Relaxed structures: P21/m TiS3(001) on C2/c BiVO4(010)

3 cells of TiS3(001) on 2 of BiVO4(010), with [100] along [001]; the film is strained by +2.5% and +0.3% in the plane and −0.3% along its normal. The learned potential PET-MAD placed the film on the substrate, for up to three pairs of terminations. DFT then relaxed up to 6 Å on each side of the interface, with the rest of the substrate held and the rest of the film rigid, and the same atoms of each slab alone.

The interface (16 Bi, 64 O, 54 S, 18 Ti and 16 V atoms), relaxed in r2SCAN+rVV10:
168
Lattice="5.1104 0 0 0.0033 10.2354 0 0 0 61.44" pbc="T T F"
O 2.017 1.145 6.883
O 0.517 3.979 6.888
O 2.018 6.263 6.883
O 0.519 9.097 6.888
V 1.276 0.001 7.825
V 1.277 5.119 7.825
Bi 3.841 2.563 7.859
Bi 3.843 7.68 7.859
O 5.075 0.831 8.731
O 2.606 4.291 8.712
O 5.077 5.949 8.731
O 2.608 9.409 8.712
O 2.585 1.801 9.671
O 5.09 3.321 9.664
O 2.587 6.919 9.671
O 5.092 8.439 9.664
Bi 3.835 -0.001 10.568
V 1.279 2.558 10.566
Bi 3.837 5.117 10.568
V 1.281 7.675 10.566
O 0.594 1.327 11.512
O 1.96 3.794 11.506
O 0.595 6.445 11.512
O 1.961 8.912 11.506
O 3.12 1.288 12.614
O 4.547 3.829 12.614
O 3.122 6.406 12.614
O 4.548 8.947 12.614
Bi 1.278 0 13.531
V 3.834 2.559 13.536
Bi 1.279 5.118 13.531
V 3.835 7.677 13.536
O 0 1.835 14.452
O 2.557 3.282 14.452
O 0.002 6.953 14.452
O 2.558 8.4 14.452
O 2.556 0.724 15.491
O 0.001 4.394 15.491
O 2.557 5.841 15.491
O 0.003 9.512 15.491
V 3.833 0 16.407
Bi 1.278 2.559 16.412
V 3.834 5.118 16.407
Bi 1.28 7.677 16.412
O 4.546 1.271 17.328
O 3.121 3.847 17.328
O 4.548 6.388 17.328
O 3.123 8.965 17.328
O 1.991 1.271 18.396
O 0.566 3.847 18.396
O 1.992 6.388 18.396
O 0.568 8.965 18.396
V 1.278 0 19.318
Bi 3.834 2.559 19.313
V 1.279 5.118 19.318
Bi 3.835 7.677 19.313
O 0.001 0.724 20.234
O 2.556 4.394 20.234
O 0.002 5.841 20.234
O 2.558 9.512 20.234
O 2.555 1.835 21.273
O 0.001 3.282 21.273
O 2.557 6.953 21.273
O 0.003 8.4 21.273
Bi 3.833 0 22.194
V 1.278 2.559 22.189
Bi 3.834 5.118 22.194
V 1.28 7.676 22.189
O 0.565 1.288 23.111
O 1.992 3.83 23.111
O 0.567 6.406 23.111
O 1.993 8.947 23.111
O 3.158 1.329 24.241
O 4.519 3.797 24.221
O 3.154 6.446 24.225
O 4.528 8.92 24.199
Bi 1.28 0.001 25.147
V 3.838 7.692 25.149
V 3.833 2.573 25.177
Bi 1.275 5.111 25.154
O 2.537 8.436 26.044
O 0.023 1.795 26.086
O 2.532 3.315 26.069
O 0.031 6.917 26.052
O 0.022 9.397 26.95
O 0.007 4.28 26.984
O 2.454 5.926 27.034
O 2.47 0.814 27.059
V 3.851 0.002 27.878
Bi 1.212 2.522 27.895
V 3.832 5.137 27.885
Bi 1.224 7.651 27.864
O 4.622 6.347 28.748
O 4.664 1.146 28.812
O 3.193 9.087 28.839
O 3.175 4.043 28.914
S 1.315 2.588 31.452
S 1.311 6.018 31.467
S 1.312 9.41 31.473
S 4.395 2.595 31.637
S 4.391 9.421 31.639
S 4.392 5.997 31.654
Ti 0.354 0.882 33.047
Ti 0.364 4.304 33.049
Ti 0.351 7.71 33.052
S 2.893 0.887 33.918
S 2.896 4.299 33.918
S 2.895 7.711 33.921
S 0.358 2.593 34.81
S 0.358 6.003 34.819
S 0.354 9.418 34.816
Ti 2.896 2.591 35.682
Ti 2.897 6.003 35.682
Ti 2.898 9.415 35.682
S 1.883 0.915 37.191
S 3.919 0.865 37.172
S 1.884 4.327 37.191
S 3.92 4.277 37.172
S 1.885 7.739 37.191
S 3.921 7.689 37.172
S 0.187 2.573 40.237
S 0.188 5.985 40.237
S 0.189 9.396 40.237
S 3.263 2.603 40.267
S 3.264 6.015 40.267
S 3.265 9.427 40.267
Ti 4.288 0.883 41.752
Ti 4.289 4.295 41.752
Ti 4.29 7.706 41.752
S 1.727 0.886 42.627
S 1.728 4.298 42.627
S 1.729 7.71 42.627
S 4.285 2.588 43.513
S 4.286 6 43.513
S 4.287 9.412 43.513
Ti 1.731 2.591 44.389
Ti 1.732 6.003 44.389
Ti 1.733 9.415 44.389
S 0.718 0.915 45.898
S 2.754 0.865 45.879
S 0.719 4.327 45.898
S 2.756 4.277 45.879
S 0.72 7.739 45.898
S 2.757 7.689 45.879
S 4.133 2.573 48.944
S 4.134 5.985 48.944
S 4.135 9.396 48.944
S 2.098 2.603 48.973
S 2.099 6.015 48.973
S 2.1 9.427 48.973
Ti 3.123 0.883 50.459
Ti 3.124 4.295 50.459
Ti 3.125 7.706 50.459
S 0.569 0.883 51.329
S 0.57 4.295 51.329
S 0.572 7.707 51.329
S 3.126 2.588 52.205
S 3.127 5.999 52.205
S 3.128 9.411 52.205
Ti 0.57 2.59 53.081
Ti 0.571 6.002 53.081
Ti 0.572 9.413 53.081
S 1.586 0.873 54.58
S 4.661 0.893 54.574
S 1.587 4.285 54.58
S 4.662 4.305 54.574
S 1.588 7.696 54.58
S 4.663 7.716 54.574

The strained slab of P21/m TiS3(001) alone (54 S and 18 Ti atoms), relaxed in r2SCAN+rVV10:
72
Lattice="5.1104 0 0 0.0033 10.2354 0 0 0 38.4" pbc="T T F"
S 1.38 2.59 7.682
S 4.453 2.596 7.686
S 1.382 6.002 7.683
S 4.455 6.008 7.686
S 1.382 9.414 7.681
S 4.455 9.42 7.687
Ti 0.363 0.887 9.182
Ti 0.364 4.299 9.182
Ti 0.365 7.711 9.182
S 2.916 0.888 10.05
S 2.917 4.299 10.05
S 2.918 7.711 10.05
S 0.363 2.593 10.945
S 0.364 6.005 10.945
S 0.366 9.417 10.945
Ti 2.916 2.592 11.813
Ti 2.917 6.004 11.813
Ti 2.918 9.416 11.813
S 1.903 0.915 13.322
S 3.94 0.866 13.303
S 1.905 4.327 13.322
S 3.941 4.277 13.303
S 1.906 7.739 13.322
S 3.942 7.689 13.303
S 0.208 2.573 16.369
S 3.284 2.603 16.398
S 0.209 5.985 16.369
S 3.285 6.015 16.398
S 0.21 9.397 16.369
S 3.286 9.427 16.398
Ti 4.308 0.883 17.883
Ti 4.309 4.295 17.883
Ti 4.31 7.707 17.883
S 1.748 0.887 18.758
S 1.749 4.299 18.758
S 1.75 7.711 18.758
S 4.306 2.589 19.644
S 4.307 6.001 19.644
S 4.308 9.412 19.644
Ti 1.752 2.592 20.52
Ti 1.753 6.004 20.52
Ti 1.754 9.416 20.52
S 0.739 0.915 22.03
S 2.775 0.866 22.01
S 0.74 4.327 22.03
S 2.776 4.277 22.01
S 0.741 7.739 22.03
S 2.777 7.689 22.01
S 2.119 2.603 25.105
S 4.153 2.573 25.076
S 2.12 6.015 25.105
S 4.154 5.985 25.076
S 2.121 9.427 25.105
S 4.155 9.397 25.076
Ti 3.143 0.883 26.59
Ti 3.145 4.295 26.59
Ti 3.146 7.707 26.59
S 0.59 0.884 27.46
S 0.591 4.295 27.46
S 0.592 7.707 27.46
S 3.146 2.588 28.336
S 3.147 6 28.336
S 3.148 9.412 28.336
Ti 0.59 2.59 29.213
Ti 0.591 6.002 29.213
Ti 0.593 9.414 29.213
S 1.607 0.873 30.711
S 4.682 0.893 30.705
S 1.608 4.285 30.711
S 4.683 4.305 30.705
S 1.609 7.697 30.711
S 4.684 7.717 30.705

The interface (16 Bi, 64 O, 54 S, 18 Ti and 16 V atoms), relaxed in r2SCAN+rVV10:
168
Lattice="5.1104 0 0 0.0033 10.2354 0 0 0 61.44" pbc="T T F"
O 2.406 1.825 6.869
O 0.123 3.327 6.898
O 2.408 6.943 6.869
O 0.125 8.445 6.898
V 1.275 2.559 7.824
V 1.276 7.677 7.824
Bi 3.843 5.098 7.856
Bi 3.845 10.215 7.856
O 0.452 1.229 8.71
O 2.111 3.873 8.722
O 0.453 6.346 8.71
O 2.112 8.99 8.722
O 3.075 1.259 9.667
O 4.592 3.86 9.668
O 3.077 6.377 9.667
O 4.594 8.977 9.668
Bi 1.28 0.001 10.571
V 3.83 2.558 10.567
Bi 1.282 5.119 10.571
V 3.832 7.675 10.567
O 5.068 1.871 11.507
O 2.597 3.245 11.512
O 5.07 6.989 11.507
O 2.599 8.363 11.512
O 2.556 0.724 12.599
O 0.001 4.394 12.599
O 2.557 5.841 12.599
O 0.003 9.512 12.599
V 3.833 0 13.515
Bi 1.278 2.559 13.52
V 3.834 5.118 13.515
Bi 1.28 7.677 13.52
O 4.546 1.271 14.436
O 3.121 3.847 14.436
O 4.548 6.388 14.436
O 3.123 8.965 14.436
O 1.991 1.271 15.504
O 0.566 3.847 15.504
O 1.992 6.388 15.504
O 0.568 8.965 15.504
V 1.278 0 16.426
Bi 3.834 2.559 16.421
V 1.279 5.118 16.426
Bi 3.835 7.677 16.421
O 0.001 0.724 17.342
O 2.556 4.394 17.342
O 0.002 5.841 17.342
O 2.558 9.512 17.342
O 2.555 1.835 18.381
O 0.001 3.282 18.381
O 2.557 6.953 18.381
O 0.003 8.4 18.381
Bi 3.833 0 19.302
V 1.278 2.559 19.297
Bi 3.834 5.118 19.302
V 1.28 7.676 19.297
O 0.565 1.288 20.219
O 1.992 3.83 20.219
O 0.567 6.406 20.219
O 1.993 8.947 20.219
O 3.12 1.288 21.286
O 4.547 3.829 21.286
O 3.122 6.406 21.286
O 4.548 8.947 21.286
Bi 1.278 0 22.203
V 3.834 2.559 22.208
Bi 1.279 5.118 22.203
V 3.835 7.677 22.208
O 0 1.835 23.124
O 2.557 3.282 23.124
O 0.002 6.953 23.124
O 2.558 8.4 23.124
O 2.605 0.676 24.212
O 5.076 4.419 24.226
O 2.587 5.816 24.207
O 5.059 9.561 24.232
Bi 1.285 2.549 25.149
V 3.824 5.115 25.145
Bi 1.275 7.683 25.145
V 3.823 10.231 25.183
O 3.072 8.904 26.045
O 4.601 1.325 26.058
O 3.083 3.845 26.07
O 4.585 6.397 26.071
O 2.157 1.238 26.948
O 2.078 6.461 27.011
O 0.423 8.92 27.001
O 0.501 3.701 27.059
Bi 3.889 2.506 27.88
V 1.262 5.117 27.893
Bi 3.826 7.601 27.879
V 1.273 10.231 27.865
O 0.135 0.857 28.774
O 0.042 5.839 28.782
O 2.361 9.475 28.845
O 2.395 4.503 28.897
S 3.934 3.384 31.524
S 3.931 6.84 31.53
S 0.862 3.389 31.59
S 0.857 6.824 31.606
S 0.86 10.218 31.627
S 3.936 10.234 31.571
Ti 4.934 1.689 33.075
Ti 4.926 5.109 33.052
Ti 4.929 8.529 33.082
S 2.378 1.697 33.941
S 2.378 5.108 33.931
S 2.379 8.521 33.944
S 4.93 3.412 34.824
S 4.928 6.805 34.829
S 4.934 10.228 34.848
Ti 2.377 3.404 35.701
Ti 2.378 6.816 35.701
Ti 2.379 10.228 35.701
S 1.364 1.669 37.21
S 3.4 1.719 37.191
S 1.365 5.081 37.21
S 3.402 5.131 37.191
S 1.366 8.493 37.21
S 3.403 8.542 37.191
S 4.777 0.011 40.256
S 2.744 3.393 40.285
S 4.779 3.423 40.256
S 2.745 6.805 40.285
S 4.78 6.835 40.256
S 2.746 10.216 40.285
Ti 3.769 1.701 41.771
Ti 3.77 5.113 41.771
Ti 3.771 8.525 41.771
S 1.208 1.697 42.646
S 1.209 5.109 42.646
S 1.21 8.521 42.646
S 3.766 3.408 43.532
S 3.767 6.819 43.532
S 3.769 10.231 43.532
Ti 1.212 3.404 44.408
Ti 1.213 6.816 44.408
Ti 1.214 10.228 44.408
S 0.199 1.669 45.917
S 2.236 1.719 45.898
S 0.201 5.081 45.917
S 2.237 5.131 45.898
S 0.202 8.493 45.917
S 2.238 8.542 45.898
S 3.613 0.011 48.963
S 1.579 3.393 48.992
S 3.614 3.423 48.963
S 1.581 6.805 48.992
S 3.615 6.835 48.963
S 1.581 10.216 48.992
Ti 2.604 1.701 50.478
Ti 2.605 5.113 50.478
Ti 2.606 8.525 50.478
S 0.051 1.701 51.348
S 0.052 5.113 51.348
S 0.053 8.524 51.348
S 2.607 3.408 52.224
S 2.608 6.82 52.224
S 2.609 10.232 52.224
Ti 0.051 3.406 53.1
Ti 0.052 6.818 53.1
Ti 0.053 10.23 53.1
S 1.067 1.711 54.599
S 4.143 1.691 54.593
S 1.068 5.123 54.599
S 4.144 5.103 54.593
S 1.069 8.535 54.599
S 4.145 8.515 54.593
